Relaxed point defects in Cd8Te7Se (F-43m)

Each is one defect in a periodic cell, named by the atoms that it adds and removes. Nearby atoms may have rearranged, and its site needn't be the most stable one. Unless it was free, the lattice is the bulk crystal's, which may come from another functional.

One interstitial Ni atom (Cd64NiSe8Te56), relaxed in r2SCAN+rVV10:
129
Lattice="-12.9314 0 12.9314 0 12.9314 12.9314 -12.9314 12.9314 0" pbc="T T T"
Te 0 0.008 0.009
Te -3.228 3.232 0.013
Te -9.7 9.698 0.013
Te -3.224 0.014 3.227
Te -6.446 3.231 3.229
Te -0.012 3.231 3.23
Te -3.226 6.449 3.229
Te -9.687 6.477 3.221
Te -6.474 9.692 3.22
Cd -4.903 4.902 4.908
Cd -8.008 8.009 4.905
Cd -11.354 11.365 4.891
Cd -14.476 14.474 4.91
Te -3.227 3.224 6.446
Te -9.687 9.69 6.444
Se -12.912 12.918 6.445
Te -9.697 3.232 6.482
Se -6.457 6.459 6.46
Te -0.006 6.472 6.48
Te -3.23 9.697 6.481
Cd -8.009 4.903 8.015
Cd -4.904 8.006 8.017
Cd -14.459 11.347 7.99
Cd -11.341 14.461 7.986
Cd -11.287 8.055 8.078
Cd -8.059 11.29 8.071
Cd -17.769 14.532 8.077
Cd -14.545 17.755 8.088
Te -9.705 0.028 9.707
Te -12.917 3.241 9.696
Te -6.474 3.215 9.685
Te -9.668 6.446 9.715
Te -16.15 6.476 9.696
Te -3.217 6.475 9.691
Te -19.392 9.71 9.703
Te -12.927 9.679 9.68
Te -6.442 9.68 9.708
Te -0.027 9.707 9.708
Te -16.146 12.885 9.661
Te -9.675 12.93 9.68
Te -3.237 12.919 9.695
Te -12.878 16.145 9.662
Te -6.474 16.154 9.696
Te -9.709 19.394 9.704
Cd -14.487 14.486 11.249
Cd -11.271 11.27 11.288
Cd -17.716 17.708 11.274
Cd -11.362 4.899 11.383
Cd -14.473 8.014 11.371
Cd -8.049 8.056 11.354
Cd -17.826 11.364 11.361
Cd -4.901 11.363 11.382
Cd -20.956 14.497 11.388
Cd -8.012 14.469 11.37
Cd -11.364 17.823 11.363
Cd -14.494 20.947 11.387
Se -12.926 6.462 12.926
Te -16.155 9.695 12.908
Se -19.398 12.908 12.898
Te -12.891 12.893 12.914
Se -6.457 12.929 12.926
Te -16.096 16.099 12.882
Te -22.599 16.195 12.945
Te -9.69 16.154 12.908
Se -12.907 19.394 12.9
Te -16.188 22.603 12.94
Te -9.672 9.679 12.957
Te -19.316 19.306 12.952
Cd -17.786 14.419 14.399
Cd -14.422 17.778 14.404
Cd -14.478 4.907 14.482
Cd -11.391 8.023 14.48
Cd -17.768 8.077 14.543
Cd -14.537 11.297 14.543
Cd -20.945 11.368 14.476
Cd -8.019 11.391 14.48
Cd -11.295 14.531 14.541
Cd -4.907 14.48 14.483
Cd -24.226 14.56 14.548
Cd -8.081 17.765 14.543
Cd -11.373 20.938 14.478
Cd -14.557 24.226 14.544
Cd -21.042 17.806 14.635
Cd -17.797 21.034 14.624
Ni -18.379 18.431 15.297
Te -19.283 16.135 16.08
Te -16.106 19.296 16.091
Te -9.733 6.509 16.197
Te -12.912 9.702 16.17
Te -6.498 9.733 16.186
Te -22.602 12.935 16.156
Te -16.149 12.932 16.151
Te -9.697 12.912 16.168
Te -12.925 16.146 16.152
Te -12.919 22.618 16.155
Cd -14.55 8.082 17.775
Cd -17.767 11.297 17.765
Cd -14.51 14.508 17.832
Cd -20.994 14.59 17.759
Cd -8.087 14.553 17.771
Cd -24.264 17.773 17.79
Cd -11.297 17.764 17.761
Cd -14.571 21.016 17.772
Cd -17.769 24.256 17.781
Cd -11.389 11.389 17.852
Cd -17.917 17.931 17.882
Cd -20.947 20.955 17.853
Te -16.205 16.208 19.343
Te -9.712 9.713 19.389
Te -19.385 12.943 19.374
Te -6.478 12.929 19.397
Se -12.955 12.955 19.388
Te -22.608 16.182 19.394
Te -12.931 19.389 19.375
Te -16.178 22.616 19.401
Se -19.438 19.44 19.469
Cd -14.486 11.382 20.948
Cd -11.386 14.483 20.95
Cd -17.76 14.56 21.001
Cd -20.966 17.836 20.988
Cd -14.559 17.76 20.999
Cd -24.248 21.028 21.027
Cd -17.837 20.962 20.988
Cd -21.032 24.245 21.027
Cd -14.55 14.549 24.236
Cd -17.767 17.765 24.231
Cd -21.016 21.014 24.243
Cd -24.246 24.243 24.246
Te -19.389 19.39 25.85

One interstitial Fe atom (Cd32FeSe4Te28, charge +2, atomic moments summing to 3.6 μB), loosely relaxed in r2SCAN+rVV10:
65
Lattice="0 12.9314 0 -12.9314 0 0 0 0 12.9314" pbc="T T T"
Te -9.752 3.201 0
Te -6.543 6.412 0.024
Te -3.263 9.643 0.001
Te -0.048 12.849 0.022
Te -3.234 3.228 0.13
Cd -1.124 5.339 1.115
Cd -5.017 1.445 1.603
Cd -11.349 1.547 1.572
Cd -8.146 4.795 1.641
Cd -4.913 8.044 1.575
Cd -11.245 8.148 1.581
Cd -1.665 11.246 1.638
Cd -8.011 11.382 1.582
Fe -2.614 3.849 2.594
Te -6.504 3.186 3.247
Te -0.147 3.233 3.205
Te -3.232 6.314 3.21
Te -9.751 6.436 3.236
Te -6.496 9.641 3.234
Te -0.026 9.643 3.236
Te -9.751 12.9 3.234
Te -3.278 12.884 3.246
Cd -8.134 1.565 4.87
Cd -11.348 4.864 4.89
Cd -8.056 7.983 4.904
Cd -1.599 8.047 4.889
Cd -11.411 11.341 4.902
Cd -4.897 11.255 4.871
Cd -1.64 1.45 4.98
Cd -5.017 4.829 4.988
Te -9.708 9.687 6.423
Te -9.752 3.2 6.468
Te -3.277 3.187 6.477
Se -6.49 6.447 6.462
Te -0.045 6.418 6.519
Te -3.261 9.641 6.47
Te -6.498 12.895 6.476
Se -0.017 12.911 6.454
Cd -11.414 1.534 8.028
Cd -8.012 4.853 7.985
Cd -4.929 7.98 8.03
Cd -1.608 11.389 7.977
Cd -4.894 1.566 8.116
Cd -1.666 4.798 8.114
Cd -11.303 8.092 8.054
Cd -8.115 11.278 8.091
Te -9.636 6.47 9.614
Te -12.927 9.762 9.611
Te -9.711 0.015 9.68
Te -6.492 3.204 9.73
Te -0.027 3.204 9.724
Te -3.263 6.433 9.725
Te -6.447 9.684 9.682
Te -3.254 12.901 9.73
Cd -11.245 4.857 11.218
Cd -1.611 8.154 11.212
Cd -1.598 1.555 11.329
Cd -4.908 4.86 11.33
Cd -8.073 8.088 11.282
Cd -11.304 11.317 11.28
Cd -8.056 1.535 11.383
Cd -4.926 11.34 11.383
Se -12.627 6.772 12.596
Te -9.64 9.753 12.901
Se -6.49 12.904 12.917

One interstitial Fe atom (Cd32FeSe4Te28, charge +4, atomic moments summing to 3.7 μB), relaxed in r2SCAN+rVV10:
65
Lattice="0 12.9314 0 -12.9314 0 0 0 0 12.9314" pbc="T T T"
Te -6.444 6.462 0.035
Te -9.693 9.686 0.049
Te -0.05 0.076 0.068
Te -3.176 3.171 0.096
Cd -5.113 1.557 1.544
Fe -1.6 1.611 1.618
Cd -11.125 1.652 1.641
Cd -8.074 4.852 1.63
Cd -1.542 5.098 1.554
Cd -11.389 8.028 1.562
Cd -4.817 8.109 1.637
Cd -1.613 11.163 1.625
Cd -8.024 11.384 1.571
Te -3.167 0.098 3.172
Te -0.08 3.176 3.187
Te -9.684 6.498 3.209
Te -6.475 9.703 3.221
Te -6.463 3.255 3.268
Te -3.25 6.458 3.268
Te -12.89 9.695 3.267
Te -9.691 12.889 3.275
Cd -8.084 1.629 4.848
Cd -1.612 8.102 4.842
Cd -4.921 4.934 4.943
Cd -7.998 8.024 4.931
Cd -4.907 11.232 4.933
Cd -11.171 4.963 4.953
Cd -11.359 11.366 4.956
Cd -1.532 1.556 5.112
Te -6.446 0.026 6.463
Te -9.695 3.204 6.499
Te -3.25 3.253 6.478
Se -6.467 6.464 6.48
Te -0.018 6.462 6.466
Te -9.68 9.69 6.465
Te -3.208 9.693 6.49
Se -12.913 12.899 6.507
Cd -11.388 1.557 8.028
Cd -8.005 4.92 8.026
Cd -4.92 8.022 8.019
Cd -1.558 11.38 8.038
Cd -4.824 1.628 8.106
Cd -1.609 4.85 8.095
Cd -11.296 8.097 8.088
Cd -8.063 11.316 8.082
Te -9.681 0.047 9.689
Te -6.477 3.208 9.711
Te -12.88 3.268 9.696
Te -9.68 6.463 9.696
Te -3.198 6.495 9.695
Te -6.453 9.69 9.697
Te -0.035 9.691 9.707
Te -3.259 12.885 9.705
Cd -1.623 1.647 11.146
Cd -4.919 4.955 11.204
Cd -11.147 11.182 11.168
Cd -8.065 8.094 11.316
Cd -8.016 1.56 11.388
Cd -11.35 4.959 11.365
Cd -1.549 8.028 11.392
Cd -4.942 11.367 11.372
Te -9.678 3.273 12.892
Se -12.906 6.49 12.915
Te -3.257 9.694 12.896
Se -6.5 12.901 12.919

One interstitial Fe atom (Cd32FeSe4Te28, atomic moments summing to 2.1 μB), relaxed in r2SCAN+rVV10:
65
Lattice="0 12.9314 0 -12.9314 0 0 0 0 12.9314" pbc="T T T"
Te -9.727 9.71 0.017
Cd -4.995 1.583 1.504
Cd -1.61 4.979 1.499
Cd -11.426 8.054 1.543
Cd -8.054 11.408 1.539
Cd -11.371 1.674 1.573
Cd -8.149 4.893 1.566
Cd -4.883 8.147 1.572
Cd -1.681 11.401 1.581
Te -9.754 0.028 3.197
Te -3.259 0.142 3.199
Te -6.521 3.285 3.188
Te -0.105 3.272 3.182
Te -9.743 6.506 3.21
Te -3.295 6.503 3.199
Te -6.496 9.744 3.214
Te -0.048 9.755 3.196
Fe -2.384 2.419 3.986
Cd -8.134 1.665 4.806
Cd -11.386 4.882 4.794
Cd -1.666 8.132 4.807
Cd -11.237 11.231 4.847
Cd -4.864 11.409 4.785
Cd -4.99 4.973 4.889
Cd -7.993 8.002 4.853
Cd -0.976 1.012 5.397
Te -3.243 3.239 6.268
Te -6.515 0.041 6.426
Te -9.761 3.268 6.443
Te -0.039 6.519 6.429
Te -3.282 9.753 6.437
Se -6.502 6.49 6.47
Te -9.623 9.621 6.465
Se -12.507 12.495 6.897
Cd -4.843 1.69 7.967
Cd -8.057 4.922 7.994
Cd -1.686 4.851 7.958
Cd -4.927 8.053 7.989
Cd -11.323 8.09 8.073
Cd -8.078 11.331 8.063
Cd -11.25 1.616 8.164
Cd -1.626 11.245 8.158
Te -3.278 0.04 9.645
Te -6.483 3.247 9.643
Te -0.055 3.271 9.64
Te -3.254 6.479 9.639
Te -9.725 6.451 9.69
Te -6.461 9.716 9.684
Te -0.009 9.621 9.776
Te -9.63 12.926 9.769
Cd -1.67 1.669 11.276
Cd -11.431 4.926 11.34
Cd -4.889 4.892 11.258
Cd -8.123 8.123 11.278
Cd -11.328 11.325 11.311
Cd -4.928 11.42 11.34
Cd -7.988 1.608 11.375
Cd -1.616 7.983 11.384
Se -6.501 0.002 12.906
Te -0.04 0.04 12.881
Te -9.738 3.253 12.873
Te -3.296 3.274 12.91
Te -6.501 6.5 12.901
Se -0.02 6.483 12.914
Te -3.255 9.74 12.884

One interstitial Fe atom (Cd32FeSe4Te28, charge +1, atomic moments summing to 2.9 μB), loosely relaxed in r2SCAN+rVV10:
65
Lattice="0 12.9314 0 -12.9314 0 0 0 0 12.9314" pbc="T T T"
Te -9.762 3.189 0.017
Te -6.538 6.418 0.014
Te -3.279 9.637 0.015
Te -0.049 12.86 0.024
Te -3.285 3.229 0.069
Cd -1.159 5.321 1.117
Cd -4.992 1.479 1.565
Cd -11.393 1.574 1.626
Cd -8.138 4.799 1.636
Cd -4.884 7.99 1.624
Cd -11.262 8.145 1.588
Cd -1.665 11.25 1.642
Cd -8.014 11.382 1.584
Fe -2.601 3.816 2.556
Te -6.501 3.186 3.248
Te -3.217 6.307 3.197
Te -9.739 6.447 3.239
Te -6.486 9.65 3.226
Te -9.751 12.897 3.234
Te -3.267 12.915 3.242
Te -0.115 3.235 3.251
Te -0.039 9.636 3.255
Cd -8.137 1.574 4.865
Cd -11.353 4.849 4.867
Cd -8.04 7.994 4.898
Cd -1.642 7.989 4.864
Cd -11.412 11.339 4.903
Cd -4.882 11.27 4.854
Cd -1.591 1.481 4.968
Cd -4.973 4.845 4.953
Se -6.474 6.446 6.448
Te -9.707 9.683 6.429
Te -9.747 3.205 6.473
Te -3.272 3.184 6.481
Te -0.031 6.42 6.52
Te -3.254 9.648 6.458
Te -6.495 12.897 6.469
Se -0.012 12.901 6.47
Cd -11.416 1.544 8.031
Cd -8.004 4.859 7.968
Cd -4.925 7.994 8.016
Cd -1.611 11.379 7.981
Cd -4.892 1.573 8.116
Cd -1.656 4.799 8.113
Cd -11.307 8.085 8.064
Cd -8.113 11.285 8.09
Te -9.633 6.46 9.617
Te -12.929 9.757 9.623
Te -9.711 0.02 9.684
Te -6.507 3.205 9.715
Te -0.037 3.191 9.738
Te -3.264 6.446 9.711
Te -6.451 9.682 9.684
Te -3.259 12.893 9.724
Cd -11.248 4.849 11.226
Cd -1.614 8.148 11.233
Cd -4.902 4.85 11.315
Cd -8.078 8.084 11.291
Cd -11.312 11.328 11.288
Cd -8.056 1.545 11.393
Cd -1.647 1.569 11.359
Cd -4.926 11.341 11.391
Se -12.634 6.759 12.606
Te -9.649 9.752 12.905
Se -6.497 12.902 12.92

One interstitial Fe atom (Cd32FeSe4Te28, charge +3, atomic moments summing to 2.9 μB), loosely relaxed in r2SCAN+rVV10:
65
Lattice="0 12.9314 0 -12.9314 0 0 0 0 12.9314" pbc="T T T"
Te -9.752 3.201 0
Te -6.545 6.411 0.02
Te -3.263 9.642 -0.001
Te -0.049 12.846 0.018
Te -3.233 3.226 0.129
Cd -1.122 5.339 1.108
Cd -5.014 1.445 1.605
Cd -11.35 1.555 1.574
Cd -8.143 4.797 1.644
Cd -4.907 8.045 1.577
Cd -11.247 8.144 1.582
Cd -1.663 11.248 1.641
Cd -8.006 11.389 1.583
Fe -2.612 3.855 2.587
Te -6.501 3.187 3.246
Te -0.153 3.229 3.205
Te -3.235 6.312 3.209
Te -9.753 6.434 3.236
Te -6.501 9.637 3.234
Te -0.025 9.642 3.235
Te -9.754 12.898 3.234
Te -3.279 12.882 3.246
Cd -8.132 1.576 4.867
Cd -11.351 4.863 4.887
Cd -8.056 7.977 4.906
Cd -1.598 8.049 4.886
Cd -11.416 11.343 4.905
Cd -4.891 11.255 4.869
Cd -1.64 1.447 4.984
Cd -5.016 4.832 4.991
Te -9.709 9.687 6.421
Te -9.756 3.199 6.467
Te -3.278 3.186 6.478
Se -6.491 6.446 6.462
Te -0.045 6.419 6.52
Te -3.264 9.636 6.47
Te -6.499 12.894 6.47
Se -0.018 12.909 6.457
Cd -11.416 1.533 8.027
Cd -8.01 4.853 7.98
Cd -4.931 7.976 8.03
Cd -1.609 11.391 7.975
Cd -4.89 1.573 8.12
Cd -1.664 4.8 8.118
Cd -11.3 8.095 8.058
Cd -8.113 11.282 8.092
Te -9.635 6.467 9.614
Te -0.001 9.759 9.612
Te -9.712 0.016 9.679
Te -6.5 3.202 9.729
Te -0.025 3.203 9.724
Te -3.265 6.431 9.725
Te -6.446 9.684 9.679
Te -3.257 12.897 9.729
Cd -11.248 4.859 11.222
Cd -1.609 8.146 11.216
Cd -1.598 1.559 11.326
Cd -4.905 4.856 11.33
Cd -8.069 8.095 11.281
Cd -11.299 11.318 11.279
Cd -8.054 1.531 11.388
Cd -4.928 11.342 11.388
Se -12.623 6.775 12.594
Te -9.641 9.752 12.903
Se -6.489 12.904 12.919

One interstitial F atom (Cd32FSe4Te28, charge +1), loosely relaxed in r2SCAN+rVV10:
65
Lattice="0 12.9314 0 -12.9314 0 0 0 0 12.9314" pbc="T T T"
Te -3.293 3.244 0.041
Se -0.014 6.426 0.044
Te -9.767 9.674 0
Te -3.197 9.727 0.001
Te -9.534 3.166 0.199
Cd -4.989 1.433 1.357
Cd -8.172 5.331 1.53
Cd -8.082 11.331 1.533
Cd -1.59 4.9 1.585
Cd -11.487 8.087 1.566
Cd -4.846 8.189 1.635
Cd -11.374 1.588 1.659
Cd -1.687 11.419 1.658
Te -7.005 3.007 2.735
Te -3.341 0.13 3.238
Te -3.295 6.462 3.218
Te -0.1 9.734 3.246
Te -9.852 12.762 3.22
Te -0.039 3.245 3.251
Te -9.81 6.611 3.32
Te -6.509 9.736 3.254
F -5.58 3.405 4.157
Cd -8.325 1.506 4.817
Cd -4.859 11.349 4.847
Cd -1.586 1.591 4.917
Cd -11.355 4.853 4.869
Cd -1.681 8.095 4.852
Cd -8.042 8.113 4.952
Cd -11.487 11.309 4.998
Cd -4.644 5.186 5.28
Te -6.496 0.101 6.398
Se -0.06 0.024 6.484
Te -9.735 3.244 6.482
Se -6.533 6.512 6.524
Te -0.029 6.498 6.478
Te -9.736 9.718 6.528
Te -3.275 9.727 6.488
Te -3.146 3.249 6.596
Cd -11.426 1.574 8.024
Cd -8.059 4.905 8.048
Cd -4.936 8.063 8.047
Cd -8.101 11.423 8.044
Cd -1.589 11.395 8.038
Cd -4.889 1.658 8.099
Cd -11.339 8.082 8.14
Cd -1.524 4.885 8.206
Te -6.505 9.754 9.641
Te -9.749 0.041 9.703
Te -3.274 0.011 9.693
Te -6.514 3.25 9.725
Te -9.742 6.411 9.746
Te -3.237 6.522 9.71
Te -0.054 9.711 9.715
Te -12.858 3.244 9.817
Cd -8.14 8.158 11.233
Cd -8.024 1.524 11.349
Cd -1.677 1.651 11.312
Cd -4.828 4.85 11.28
Cd -11.344 11.328 11.311
Cd -4.883 11.308 11.322
Cd -1.535 8.012 11.408
Cd -11.296 4.872 11.528
Te -6.402 6.613 12.826
Se -6.533 12.791 12.832
Te -0.043 0.028 12.921

One interstitial F atom (Cd32FSe4Te28, atomic moments summing to 0.6 μB), loosely relaxed in r2SCAN+rVV10:
65
Lattice="0 12.9314 0 -12.9314 0 0 0 0 12.9314" pbc="T T T"
Te -0.04 0.026 0.009
Te -3.272 3.26 0.022
Se -0.051 6.48 0.039
Te -9.751 9.705 0.01
Te -3.253 9.747 0.015
Cd -4.921 1.483 1.454
Cd -8.22 5.083 1.479
Cd -11.328 1.651 1.619
Cd -1.591 4.916 1.58
Cd -11.424 8.059 1.563
Cd -4.874 8.158 1.643
Cd -8.087 11.414 1.558
Cd -1.674 11.399 1.656
Te -6.961 2.915 2.729
Te -0.026 3.267 3.242
Te -3.351 6.409 3.231
Te -0.115 9.674 3.224
Te -6.509 9.763 3.248
Te -3.262 0.119 3.27
Te -9.744 6.554 3.277
Te -9.866 12.825 3.251
F -5.467 3.163 4.581
Cd -8.203 1.546 4.834
Cd -1.717 8.062 4.835
Cd -4.848 11.373 4.835
Cd -1.569 1.643 4.947
Cd -11.332 4.869 4.853
Cd -8.034 8.101 4.925
Cd -11.502 11.301 4.937
Cd -4.711 5.06 5.262
Te -6.469 0.073 6.444
Se -0.04 0.014 6.471
Te -9.715 3.251 6.47
Se -6.542 6.508 6.517
Te -0.016 6.515 6.459
Te -9.728 9.742 6.48
Te -3.27 9.733 6.476
Te -3.05 3.285 6.667
Cd -11.399 1.578 8.003
Cd -4.933 8.072 8.033
Cd -1.593 11.424 8.03
Cd -4.85 1.698 8.061
Cd -8.059 4.917 8.054
Cd -11.333 8.134 8.096
Cd -8.098 11.404 8.057
Cd -1.482 4.939 8.23
Te -9.736 0.039 9.705
Te -3.295 0.008 9.697
Te -6.512 3.245 9.715
Te -9.76 6.462 9.703
Te -3.241 6.54 9.712
Te -6.533 9.708 9.659
Te -0.071 9.717 9.706
Te -12.897 3.207 9.769
Cd -1.675 1.632 11.315
Cd -4.843 4.864 11.277
Cd -8.144 8.116 11.29
Cd -11.353 11.334 11.301
Cd -4.934 11.32 11.311
Cd -8.054 1.571 11.398
Cd -11.428 4.953 11.4
Cd -1.577 8.061 11.423
Te -9.77 3.273 12.885
Te -6.444 6.548 12.881
Se -6.512 12.838 12.854

One interstitial F atom (Cd64FSe8Te56, charge -1), relaxed in r2SCAN+rVV10:
129
Lattice="-12.9314 0 12.9314 0 12.9314 12.9314 -12.9314 12.9314 0" pbc="T T T"
Te -3.221 3.223 0.006
Te -9.698 9.699 0.01
Te -12.923 12.924 0.003
Te -3.211 0.018 3.217
Te -6.448 3.232 3.229
Te -0.019 3.211 3.215
Te -3.229 6.449 3.228
Te -9.697 6.481 3.229
Te -12.911 9.718 3.22
Te -6.479 9.7 3.228
Te -9.718 12.911 3.218
Cd -4.91 4.908 4.91
Cd -8.019 8.019 4.909
Cd -11.379 11.378 4.904
Cd -14.482 14.48 4.901
Te -3.23 3.231 6.448
Te -9.699 9.703 6.449
Te -6.474 0.007 6.482
Te -9.697 3.23 6.482
Te -12.921 6.453 6.484
Se -6.465 6.468 6.461
Te -0.006 6.475 6.483
Te -16.165 9.696 6.483
Te -3.229 9.699 6.483
Se -12.931 12.933 6.465
Te -6.45 12.924 6.485
Te -9.693 16.168 6.483
Cd -8.017 4.909 8.022
Cd -4.91 8.017 8.024
Cd -14.486 11.373 8.012
Cd -11.373 14.486 8.012
Cd -11.304 8.08 8.089
Cd -8.08 11.303 8.09
Cd -17.777 14.552 8.09
Cd -14.555 17.776 8.091
Te -9.681 0.011 9.694
Te -12.91 3.237 9.694
Te -6.49 3.219 9.693
Te -9.71 6.44 9.695
Te -16.141 6.46 9.697
Te -3.219 6.491 9.695
Te -19.392 9.711 9.7
Te -12.948 9.7 9.693
Te -6.439 9.712 9.697
Te -0.011 9.681 9.694
Te -16.161 12.914 9.696
Te -9.699 12.948 9.694
Te -3.235 12.913 9.693
Te -6.458 16.142 9.698
Te -12.914 16.162 9.696
Te -9.711 19.392 9.702
Cd -8.106 8.103 11.277
Cd -11.306 11.304 11.303
Cd -14.549 14.547 11.309
Cd -17.756 17.752 11.276
Cd -11.338 4.857 11.415
Cd -14.487 8.008 11.368
Cd -4.86 11.339 11.415
Cd -17.849 11.373 11.372
Cd -21.001 14.52 11.414
Cd -8.009 14.484 11.369
Cd -11.376 17.847 11.373
Cd -14.521 20.995 11.415
Te -6.463 6.466 12.827
Se -12.941 6.452 12.907
Te -16.161 9.699 12.911
Te -9.701 9.703 12.948
Se -19.41 12.921 12.907
Te -12.926 12.925 12.929
Se -6.451 12.942 12.91
Te -16.158 16.159 12.947
Te -9.699 16.161 12.912
Se -12.921 19.409 12.911
Te -22.536 16.255 13.011
Te -16.249 22.542 13.005
Cd -14.478 4.904 14.479
Cd -11.421 8.027 14.46
Cd -17.773 8.083 14.548
Cd -20.952 11.38 14.481
Cd -8.029 11.418 14.461
Cd -17.823 14.429 14.459
Cd -4.904 14.477 14.481
Cd -24.203 14.585 14.499
Cd -14.434 17.821 14.462
Cd -8.086 17.77 14.55
Cd -11.381 20.951 14.483
Cd -14.585 24.201 14.503
Cd -14.55 11.303 14.56
Cd -11.306 14.546 14.558
Cd -17.947 20.836 14.746
Cd -20.834 17.948 14.751
Te -9.828 6.483 16.164
Te -12.915 9.712 16.173
Te -6.483 9.825 16.163
Te -16.142 12.941 16.174
Te -9.712 12.916 16.174
Te -19.374 16.025 16.162
Te -12.936 16.144 16.174
Te -16.028 19.377 16.162
F -19.393 19.389 16.252
Cd -18.025 18.021 17.653
Cd -20.778 20.773 17.667
Cd -14.548 8.085 17.774
Cd -17.77 11.309 17.774
Cd -21.038 14.502 17.796
Cd -8.087 14.546 17.773
Cd -24.284 17.749 17.793
Cd -11.309 17.77 17.775
Cd -14.507 21.035 17.796
Cd -17.753 24.279 17.792
Cd -11.343 11.341 17.892
Cd -14.518 14.519 17.894
Te -16.248 16.25 19.284
Te -22.553 22.551 19.296
Se -12.932 12.934 19.395
Se -19.396 19.397 19.52
Cd -14.471 11.377 20.96
Cd -11.377 14.47 20.961
Cd -17.714 14.584 20.977
Cd -14.584 17.714 20.977
Cd -20.955 17.825 20.995
Cd -17.825 20.955 20.995
Cd -24.201 21.053 20.981
Cd -21.056 24.198 20.979
Cd -14.535 14.534 24.226
Cd -17.764 17.763 24.233
Cd -21.016 21.015 24.238
Cd -24.243 24.241 24.224
Te -19.39 19.389 25.854
